Relaxed structures from a DFT study of these cases:
- MoOCl4 adsorbed on hydroxylated monoclinic ZrO2(-111), with 4.5 bridging OH per nm²
- the reaction O-H* + MoOCl4 → O-MoOCl3* + HCl on hydroxylated monoclinic ZrO2(-111), with 4.5 bridging OH per nm²
- the reaction MoOCl4 → MoOCl3* + Cl* on hydroxylated monoclinic ZrO2(-111), with 4.5 bridging OH per nm²

They can include metastable forms and reference structures, such as a clean host or a free molecule. Learned potentials proposed many of the starting structures, and made any amorphous part.

A slab (Cl4H12MoO79Zr36), relaxed in r2SCAN+rVV10 with the first 45 atoms held:
132
Lattice="11.9703 0 0 -4.9808 11.1149 0 0 0 30" pbc="T T F"
H 0.136 2.003 6.001
H 6.455 5.707 6.001
H 0.808 9.414 6
H 7.439 2.71 6.131
H 1.79 6.416 6.131
H -3.862 10.115 6.135
O -0.314 2.757 6.399
O 6.005 6.461 6.4
O 0.357 10.167 6.4
O 7.946 3.331 6.665
O 2.297 7.037 6.664
O -3.355 10.739 6.665
O 10.665 0.424 7.316
O 5.014 4.129 7.315
O -0.636 7.834 7.316
O 4.15 0.677 7.63
O 8.146 0.699 7.563
Zr 9.684 2.355 7.648
O -1.501 4.382 7.631
O 2.496 4.404 7.561
Zr 4.033 6.059 7.648
O -3.154 8.109 7.562
O 4.819 8.087 7.63
Zr -1.617 9.764 7.648
Zr 3.741 2.632 8.046
Zr -1.91 6.337 8.046
Zr 4.411 10.042 8.046
Zr 6.226 0.108 8.101
Zr 0.575 3.813 8.1
Zr 6.894 7.518 8.101
O 1.75 2.014 8.175
O 8.07 5.719 8.178
O 2.42 9.424 8.178
Zr 0.501 0.4 8.405
Zr 6.821 4.106 8.405
Zr 1.17 7.811 8.405
O 5.89 2.14 8.743
O 0.24 5.845 8.743
O 6.559 9.55 8.743
O -0.659 2.231 9.026
O 5.661 5.936 9.027
O 0.01 9.641 9.027
O 8.57 3.07 9.241
O 2.919 6.775 9.241
O -2.731 10.48 9.241
O 3.799 3.004 9.994
O -1.849 6.73 9.985
O 4.456 10.396 9.998
O 6.689 0.203 10.319
O 1.031 3.893 10.324
O 7.347 7.599 10.325
O 0.25 0.315 10.545
O 6.563 4.015 10.543
O 0.905 7.727 10.539
Zr 5.567 2.034 10.852
Zr -0.113 5.747 10.889
Zr 6.216 9.441 10.853
O 4.242 0.478 11.016
O -1.404 4.163 11.028
O 4.921 7.873 11.078
Zr 0.403 9.749 11.142
Zr -0.271 2.337 11.166
Zr 8.626 3.528 11.238
Zr 6.037 6.043 11.173
Zr 2.952 7.254 11.247
Zr -2.675 10.98 11.261
O 9.737 1.723 11.379
O 4.084 5.434 11.394
O -1.549 9.158 11.442
Zr 8.436 0.154 11.618
Zr 2.776 3.861 11.59
Zr -2.828 7.555 11.587
O 1.785 1.873 11.894
O 8.115 5.563 11.855
O 2.445 9.28 11.879
O 7.306 1.995 12.134
O 1.653 5.69 12.093
O -3.996 9.395 12.095
O 4.588 2.932 12.462
O -1.141 6.595 12.47
O 5.252 10.367 12.461
O 0.468 10.324 13.142
O -0.228 2.766 13.196
O 6.093 6.383 13.239
O 8.964 3.644 13.384
O 3.302 7.34 13.374
O -2.401 11.087 13.44
O 8.075 0.026 13.707
O 2.452 3.752 13.689
O -3.218 7.419 13.708
Zr 7.895 5.426 13.937
Zr 2.147 9.181 14.035
Zr 1.496 1.781 14.063
O 0.863 7.592 14.104
Zr -3.616 9.434 14.225
Zr 2.006 5.762 14.321
Zr 7.8 2.073 14.357
Zr 4.602 3.271 14.41
O 6.637 3.915 14.531
O 6.365 8.756 14.543
Zr 5.238 10.631 14.453
O 0.316 0.105 14.594
Zr -1.103 7.031 14.556
O 9.845 1.503 14.696
O 0.109 5.178 14.676
Zr 4.834 7.252 14.698
Zr -0.597 11.01 14.696
O 5.845 1.492 14.79
Zr -1.34 3.552 14.791
O 4.195 5.222 14.848
O -1.615 9.11 14.811
O 3.322 1.743 15.095
O -2.384 5.436 15.119
O 3.923 9.145 15.1
O 0.401 2.674 15.717
O 0.967 9.913 15.704
O 6.789 6.546 16.011
O 2.861 6.831 15.973
O 8.808 3.069 16.063
H 7.29 7.357 16.258
H 0.599 9.196 16.263
O -3.773 9.04 16.433
H 8.404 3.832 16.487
H 2.33 7.442 16.499
H 0.436 2.25 16.587
H 6.752 5.97 16.784
Cl -0.407 7.311 17.002
Cl 5.729 10.33 17.368
Cl -1.649 10.783 17.488
Mo -3.907 10.161 17.794
Cl 0.828 1.269 18.533
O -3.887 9.229 19.166

A slab (Cl3H11MoO79Zr36), relaxed in r2SCAN+rVV10 with the first 45 atoms held:
130
Lattice="11.9703 0 0 -4.9808 11.1149 0 0 0 30" pbc="T T F"
H 0.136 2.003 6.001
H 6.455 5.707 6.001
H 0.808 9.414 6
H 7.439 2.71 6.131
H 1.79 6.416 6.131
H -3.862 10.115 6.135
O -0.314 2.757 6.399
O 6.005 6.461 6.4
O 0.357 10.167 6.4
O 7.946 3.331 6.665
O 2.297 7.037 6.664
O -3.355 10.739 6.665
O 10.665 0.424 7.316
O 5.014 4.129 7.315
O -0.636 7.834 7.316
O 4.15 0.677 7.63
O 8.146 0.699 7.563
Zr 9.684 2.355 7.648
O -1.501 4.382 7.631
O 2.496 4.404 7.561
Zr 4.033 6.059 7.648
O -3.154 8.109 7.562
O 4.819 8.087 7.63
Zr -1.617 9.764 7.648
Zr 3.741 2.632 8.046
Zr -1.91 6.337 8.046
Zr 4.411 10.042 8.046
Zr 6.226 0.108 8.101
Zr 0.575 3.813 8.1
Zr 6.894 7.518 8.101
O 1.75 2.014 8.175
O 8.07 5.719 8.178
O 2.42 9.424 8.178
Zr 0.501 0.4 8.405
Zr 6.821 4.106 8.405
Zr 1.17 7.811 8.405
O 5.89 2.14 8.743
O 0.24 5.845 8.743
O 6.559 9.55 8.743
O -0.659 2.231 9.026
O 5.661 5.936 9.027
O 0.01 9.641 9.027
O 8.57 3.07 9.241
O 2.919 6.775 9.241
O -2.731 10.48 9.24
O 3.802 3.019 9.994
O -1.851 6.724 9.977
O 4.463 10.411 9.986
O 6.683 0.183 10.324
O 1.041 3.9 10.318
O 7.34 7.607 10.311
O 0.245 0.32 10.544
O 6.554 4.02 10.544
O 0.92 7.724 10.546
Zr -0.094 5.732 10.833
Zr 6.23 9.447 10.843
Zr 5.552 2.035 10.868
O 4.245 0.465 11.01
O -1.404 4.17 11.004
O 4.914 7.873 11.05
Zr -0.279 2.344 11.166
Zr 6.044 6.039 11.169
Zr 0.391 9.744 11.175
Zr 8.617 3.556 11.251
Zr 2.977 7.255 11.277
Zr -2.679 10.972 11.258
O 9.742 1.725 11.404
O 4.093 5.436 11.447
O -1.557 9.142 11.413
Zr 8.423 0.162 11.578
Zr 2.796 3.847 11.597
Zr -2.879 7.576 11.565
O 1.785 1.883 11.895
O 8.101 5.585 11.853
O 2.459 9.257 11.912
O 7.306 1.994 12.094
O 1.643 5.696 12.106
O -3.998 9.407 12.096
O -1.119 6.602 12.413
O 5.213 10.314 12.429
O 4.541 2.884 12.479
O -0.222 2.83 13.181
O 6.093 6.513 13.207
O 0.45 10.256 13.19
O 8.986 3.653 13.377
O -2.311 11.056 13.385
O 3.333 7.31 13.533
O 8.086 0.055 13.672
O 2.509 3.8 13.714
O -3.203 7.459 13.66
Zr 1.503 1.784 14.033
Zr 7.87 5.456 14.007
Zr 2.186 9.201 14.05
O 6.554 3.877 14.182
O 0.9 7.595 14.246
O 0.272 0.179 14.253
Zr 7.737 2.082 14.311
Zr 1.982 5.783 14.267
Zr -3.501 9.507 14.311
Zr -1.103 6.967 14.354
Zr 5.25 10.712 14.363
Zr 4.612 3.239 14.482
O 0.105 5.172 14.703
O 5.797 1.49 14.759
O 9.822 1.533 14.758
Zr -1.367 3.539 14.78
Zr 5.145 7.399 14.797
O -1.473 8.928 14.784
O 6.507 8.934 14.758
Zr -0.684 10.961 14.777
O 3.311 1.743 15.087
O -2.332 5.456 15.11
O 3.996 9.194 15.085
O 3.97 5.301 15.236
O 6.842 6.297 15.633
O 0.349 2.561 15.719
O 1.055 10.02 15.735
O 8.6 3.13 15.994
O -2.635 10.554 16.02
H 0.916 3.03 16.355
H 1.908 0.18 16.453
H 8.113 3.802 16.483
O 2.072 6.31 16.478
H 0.99 9.441 16.501
H 6.776 6.022 16.552
O 2.388 3.747 17.066
Mo 3.255 5.201 17.146
Cl 5.342 3.79 17.2
Cl 4.803 7.333 17.385
Cl 3.216 5.435 19.41
